Relaxed crystal structures

Ag16Zn8CrSn7Te8S24 (Cm), relaxed in r2SCAN+rVV10:
{"group": "Cm", "cell": {"a": 16.162, "b": 15.556, "c": 12.298, "beta": 90}, "sites": [["Ag", "4b", 0, 0.0961, 0], ["Ag", "4b", 0.0004, 0.3518, 0.5104], ["Ag", "4b", 0.0047, 0.1493, 0.5122], ["Ag", "4b", 0.2437, 0.1031, 0.515], ["Ag", "4b", 0.2492, 0.3967, 0.5102], ["Ag", "4b", 0.2504, 0.1377, 0.0036], ["Ag", "4b", 0.2522, 0.3553, 0.0118], ["Ag", "4b", 0.4994, 0.1011, 0.011], ["Zn", "2a", 0.1311, 0, 0.2391], ["Zn", "2a", 0.3766, 0, 0.74], ["Zn", "2a", 0.6316, 0, 0.2391], ["Zn", "2a", 0.8874, 0, 0.7369], ["Zn", "4b", 0.1322, 0.2505, 0.744], ["Zn", "4b", 0.3818, 0.2498, 0.2378], ["Cr", "2a", 0.1189, 0, 0.7271], ["Sn", "2a", 0.3719, 0, 0.2488], ["Sn", "2a", 0.6231, 0, 0.7483], ["Sn", "2a", 0.8747, 0, 0.2482], ["Sn", "4b", 0.1238, 0.2487, 0.2449], ["Sn", "4b", 0.3729, 0.25, 0.7464], ["Te", "2a", 0.009, 0, 0.3826], ["Te", "2a", 0.2418, 0, 0.86], ["Te", "2a", 0.5082, 0, 0.3801], ["Te", "2a", 0.7618, 0, 0.877], ["Te", "4b", 0.0068, 0.2495, 0.8824], ["Te", "4b", 0.2584, 0.249, 0.3793], ["S", "2a", 0.0101, 0, 0.8368], ["S", "2a", 0.2457, 0, 0.3545], ["S", "2a", 0.4949, 0, 0.8511], ["S", "2a", 0.7474, 0, 0.3516], ["S", "4b", 0.1251, 0.1221, 0.1271], ["S", "4b", 0.1245, 0.1262, 0.6393], ["S", "4b", 0.1258, 0.3726, 0.6321], ["S", "4b", 0.1264, 0.3767, 0.1289], ["S", "4b", 0.2483, 0.2503, 0.8556], ["S", "4b", 0.374, 0.1256, 0.1291], ["S", "4b", 0.3752, 0.1238, 0.6289], ["S", "4b", 0.3767, 0.3761, 0.6281], ["S", "4b", 0.3797, 0.3743, 0.129], ["S", "4b", 0.4977, 0.2502, 0.3506]]}

Ag16Zn8Sn7VTe8S24 (Cm), relaxed in r2SCAN+rVV10:
{"group": "Cm", "cell": {"a": 16.173, "b": 15.531, "c": 12.32, "beta": 90.02}, "sites": [["Ag", "4b", 0, 0.0953, 0], ["Ag", "4b", 0.0012, 0.3985, 0.0097], ["Ag", "4b", 0.0015, 0.3516, 0.5099], ["Ag", "4b", 0.0035, 0.1495, 0.5105], ["Ag", "4b", 0.2446, 0.1013, 0.514], ["Ag", "4b", 0.2498, 0.3962, 0.5089], ["Ag", "4b", 0.2514, 0.1383, 0.0047], ["Ag", "4b", 0.253, 0.3545, 0.0101], ["Zn", "2a", 0.1322, 0, 0.2375], ["Zn", "2a", 0.3796, 0, 0.739], ["Zn", "2a", 0.6329, 0, 0.2385], ["Zn", "2a", 0.8877, 0, 0.7362], ["Zn", "4b", 0.1321, 0.2494, 0.7428], ["Zn", "4b", 0.3825, 0.2497, 0.2372], ["Sn", "2a", 0.3738, 0, 0.2474], ["Sn", "2a", 0.6248, 0, 0.7472], ["Sn", "2a", 0.8755, 0, 0.2476], ["Sn", "4b", 0.1247, 0.2487, 0.2441], ["Sn", "4b", 0.3731, 0.2496, 0.7456], ["V", "2a", 0.1215, 0, 0.7295], ["Te", "2a", 0.0102, 0, 0.3811], ["Te", "2a", 0.2458, 0, 0.8596], ["Te", "2a", 0.5096, 0, 0.3793], ["Te", "2a", 0.7628, 0, 0.8763], ["Te", "4b", 0.0069, 0.2487, 0.8812], ["Te", "4b", 0.2592, 0.2481, 0.3786], ["S", "2a", 0.0105, 0, 0.8354], ["S", "2a", 0.2473, 0, 0.3518], ["S", "2a", 0.4972, 0, 0.8501], ["S", "2a", 0.7485, 0, 0.3511], ["S", "4b", 0.1245, 0.1252, 0.6366], ["S", "4b", 0.1257, 0.1223, 0.126], ["S", "4b", 0.1269, 0.3722, 0.6314], ["S", "4b", 0.1278, 0.3767, 0.1283], ["S", "4b", 0.2483, 0.2489, 0.8544], ["S", "4b", 0.376, 0.1236, 0.6276], ["S", "4b", 0.3759, 0.1257, 0.128], ["S", "4b", 0.3771, 0.3759, 0.6276], ["S", "4b", 0.3799, 0.3741, 0.1285], ["S", "4b", 0.4986, 0.2498, 0.3493]]}

Ag16Zn8FeSn7Te8S24 (Cm), relaxed in r2SCAN+rVV10:
{"group": "Cm", "cell": {"a": 16.189, "b": 15.46, "c": 12.353, "beta": 90.03}, "sites": [["Ag", "4b", 0, 0.0969, 0], ["Ag", "4b", 0.001, 0.3988, 0.0069], ["Ag", "4b", 0.0025, 0.3514, 0.5076], ["Ag", "4b", 0.0064, 0.1497, 0.5099], ["Ag", "4b", 0.2464, 0.1024, 0.5113], ["Ag", "4b", 0.2512, 0.397, 0.5077], ["Ag", "4b", 0.2519, 0.1398, 0.0023], ["Ag", "4b", 0.2526, 0.353, 0.0067], ["Zn", "2a", 0.1324, 0, 0.2361], ["Zn", "2a", 0.3787, 0, 0.7377], ["Zn", "2a", 0.6331, 0, 0.2361], ["Zn", "2a", 0.8888, 0, 0.7367], ["Zn", "4b", 0.1331, 0.2462, 0.7367], ["Zn", "4b", 0.3829, 0.2499, 0.2357], ["Fe", "2a", 0.1208, 0, 0.7345], ["Sn", "2a", 0.3736, 0, 0.2451], ["Sn", "2a", 0.6247, 0, 0.7444], ["Sn", "2a", 0.8755, 0, 0.2449], ["Sn", "4b", 0.125, 0.2489, 0.2425], ["Sn", "4b", 0.3747, 0.2499, 0.7431], ["Te", "2a", 0.0099, 0, 0.3787], ["Te", "2a", 0.2484, 0, 0.8619], ["Te", "2a", 0.5097, 0, 0.3767], ["Te", "2a", 0.7618, 0, 0.8747], ["Te", "4b", 0.0089, 0.2493, 0.8781], ["Te", "4b", 0.2597, 0.2489, 0.3762], ["S", "2a", 0.0073, 0, 0.8398], ["S", "2a", 0.2476, 0, 0.3501], ["S", "2a", 0.4972, 0, 0.8477], ["S", "2a", 0.7487, 0, 0.3487], ["S", "4b", 0.1264, 0.1225, 0.1241], ["S", "4b", 0.1262, 0.1229, 0.6334], ["S", "4b", 0.1278, 0.372, 0.6288], ["S", "4b", 0.1278, 0.3767, 0.1256], ["S", "4b", 0.2491, 0.2489, 0.8507], ["S", "4b", 0.3773, 0.1234, 0.6256], ["S", "4b", 0.3765, 0.1262, 0.1261], ["S", "4b", 0.3782, 0.3766, 0.6258], ["S", "4b", 0.379, 0.3736, 0.1261], ["S", "4b", 0.4989, 0.2505, 0.3477]]}

Ag16CuZn7Sn8Te8S24 (Cm), relaxed in r2SCAN+rVV10:
{"group": "Cm", "cell": {"a": 16.226, "b": 15.483, "c": 12.375, "beta": 90.01}, "sites": [["Ag", "4b", 0, 0.0987, 0], ["Ag", "4b", 0.0009, 0.3972, 0.9978], ["Ag", "4b", 0.0019, 0.3526, 0.4964], ["Ag", "4b", 0.0032, 0.1486, 0.4961], ["Ag", "4b", 0.2508, 0.1026, 0.4953], ["Ag", "4b", 0.2507, 0.1443, 0.9991], ["Ag", "4b", 0.2511, 0.3514, 0.9981], ["Ag", "4b", 0.2521, 0.3976, 0.4967], ["Cu", "2a", 0.1197, 0, 0.2717], ["Zn", "2a", 0.3689, 0, 0.7682], ["Zn", "2a", 0.62, 0, 0.2673], ["Zn", "2a", 0.8699, 0, 0.7683], ["Zn", "4b", 0.1194, 0.2496, 0.7682], ["Zn", "4b", 0.3704, 0.2502, 0.2677], ["Sn", "2a", 0.1276, 0, 0.76], ["Sn", "2a", 0.3766, 0, 0.258], ["Sn", "2a", 0.628, 0, 0.7604], ["Sn", "2a", 0.8805, 0, 0.258], ["Sn", "4b", 0.1289, 0.2476, 0.2637], ["Sn", "4b", 0.378, 0.25, 0.7607], ["Te", "2a", 0.2386, 0, 0.1326], ["Te", "2a", 0.4928, 0, 0.6283], ["Te", "2a", 0.7432, 0, 0.1274], ["Te", "2a", 0.9926, 0, 0.6273], ["Te", "4b", 0.243, 0.2497, 0.6281], ["Te", "4b", 0.4946, 0.251, 0.128], ["S", "2a", 0.0085, 0, 0.1591], ["S", "2a", 0.2538, 0, 0.6553], ["S", "2a", 0.5044, 0, 0.155], ["S", "2a", 0.7542, 0, 0.656], ["S", "4b", 0.0039, 0.2501, 0.656], ["S", "4b", 0.1243, 0.1264, 0.8785], ["S", "4b", 0.1252, 0.1209, 0.3774], ["S", "4b", 0.1253, 0.3731, 0.878], ["S", "4b", 0.126, 0.3774, 0.3772], ["S", "4b", 0.2544, 0.249, 0.1556], ["S", "4b", 0.3748, 0.1231, 0.8784], ["S", "4b", 0.3753, 0.3767, 0.8785], ["S", "4b", 0.376, 0.1265, 0.3768], ["S", "4b", 0.3759, 0.3736, 0.377]]}

Ag16Zn8CoSn7Te8S24 (Cm), relaxed in r2SCAN+rVV10:
{"group": "Cm", "cell": {"a": 16.178, "b": 15.42, "c": 12.355, "beta": 90}, "sites": [["Ag", "4b", 0, 0.0952, 0], ["Ag", "4b", 0.0026, 0.3985, 0.0096], ["Ag", "4b", 0.0044, 0.3509, 0.511], ["Ag", "4b", 0.0091, 0.1505, 0.5138], ["Ag", "4b", 0.247, 0.1016, 0.515], ["Ag", "4b", 0.2522, 0.3972, 0.5105], ["Ag", "4b", 0.2526, 0.1375, 0.0051], ["Ag", "4b", 0.254, 0.353, 0.0093], ["Zn", "2a", 0.1335, 0, 0.2391], ["Zn", "2a", 0.3791, 0, 0.7418], ["Zn", "2a", 0.6345, 0, 0.2391], ["Zn", "2a", 0.8917, 0, 0.7393], ["Zn", "4b", 0.1347, 0.2446, 0.7391], ["Zn", "4b", 0.3835, 0.2498, 0.2385], ["Co", "2a", 0.1225, 0, 0.7366], ["Sn", "2a", 0.3751, 0, 0.2478], ["Sn", "2a", 0.6263, 0, 0.7478], ["Sn", "2a", 0.8773, 0, 0.2478], ["Sn", "4b", 0.1257, 0.2486, 0.2454], ["Sn", "4b", 0.3755, 0.2497, 0.7458], ["Te", "2a", 0.0112, 0, 0.3827], ["Te", "2a", 0.2472, 0, 0.8619], ["Te", "2a", 0.5111, 0, 0.3799], ["Te", "2a", 0.764, 0, 0.8772], ["Te", "4b", 0.01, 0.2485, 0.8809], ["Te", "4b", 0.2604, 0.2485, 0.3793], ["S", "2a", 0.011, 0, 0.8398], ["S", "2a", 0.2491, 0, 0.3527], ["S", "2a", 0.4985, 0, 0.8509], ["S", "2a", 0.7502, 0, 0.3514], ["S", "4b", 0.1265, 0.1223, 0.1266], ["S", "4b", 0.1274, 0.1216, 0.6369], ["S", "4b", 0.1293, 0.3716, 0.6325], ["S", "4b", 0.1291, 0.3766, 0.1286], ["S", "4b", 0.2501, 0.2476, 0.8545], ["S", "4b", 0.3777, 0.1262, 0.1285], ["S", "4b", 0.3787, 0.1231, 0.6284], ["S", "4b", 0.3793, 0.3765, 0.6283], ["S", "4b", 0.3806, 0.3735, 0.1286], ["S", "4b", 0.4994, 0.2506, 0.3508]]}

Ag16Zn8Sn7MoTe8S24 (Cm), relaxed in r2SCAN+rVV10:
{"group": "Cm", "cell": {"a": 16.193, "b": 15.572, "c": 12.321, "beta": 90.02}, "sites": [["Ag", "4b", 0, 0.0975, 0], ["Ag", "4b", 0.0005, 0.3974, 0.0061], ["Ag", "4b", 0.0006, 0.3517, 0.5054], ["Ag", "4b", 0.0024, 0.1493, 0.5058], ["Ag", "4b", 0.2474, 0.1018, 0.5092], ["Ag", "4b", 0.2499, 0.3963, 0.5056], ["Ag", "4b", 0.251, 0.1395, 0.0009], ["Ag", "4b", 0.2516, 0.3542, 0.0067], ["Zn", "2a", 0.1317, 0, 0.2343], ["Zn", "2a", 0.3795, 0, 0.736], ["Zn", "2a", 0.6321, 0, 0.235], ["Zn", "2a", 0.8846, 0, 0.7331], ["Zn", "4b", 0.1325, 0.2515, 0.7384], ["Zn", "4b", 0.3818, 0.2497, 0.2332], ["Sn", "2a", 0.373, 0, 0.2431], ["Sn", "2a", 0.6234, 0, 0.7435], ["Sn", "2a", 0.8742, 0, 0.2437], ["Sn", "4b", 0.1241, 0.2489, 0.2407], ["Sn", "4b", 0.3733, 0.25, 0.7423], ["Mo", "2a", 0.1189, 0, 0.7244], ["Te", "2a", 0.0092, 0, 0.3768], ["Te", "2a", 0.2454, 0, 0.8583], ["Te", "2a", 0.5085, 0, 0.3753], ["Te", "2a", 0.7608, 0, 0.8734], ["Te", "4b", 0.0076, 0.2488, 0.8768], ["Te", "4b", 0.2588, 0.2488, 0.3747], ["S", "2a", 0.0068, 0, 0.8361], ["S", "2a", 0.2468, 0, 0.3483], ["S", "2a", 0.4963, 0, 0.8474], ["S", "2a", 0.7476, 0, 0.3477], ["S", "4b", 0.126, 0.1223, 0.1231], ["S", "4b", 0.1255, 0.128, 0.6288], ["S", "4b", 0.1261, 0.3731, 0.6267], ["S", "4b", 0.1269, 0.3767, 0.1251], ["S", "4b", 0.2483, 0.2499, 0.8499], ["S", "4b", 0.3751, 0.1258, 0.1242], ["S", "4b", 0.3765, 0.1235, 0.6251], ["S", "4b", 0.3769, 0.3763, 0.6243], ["S", "4b", 0.3783, 0.3742, 0.1249], ["S", "4b", 0.4977, 0.2498, 0.3454]]}
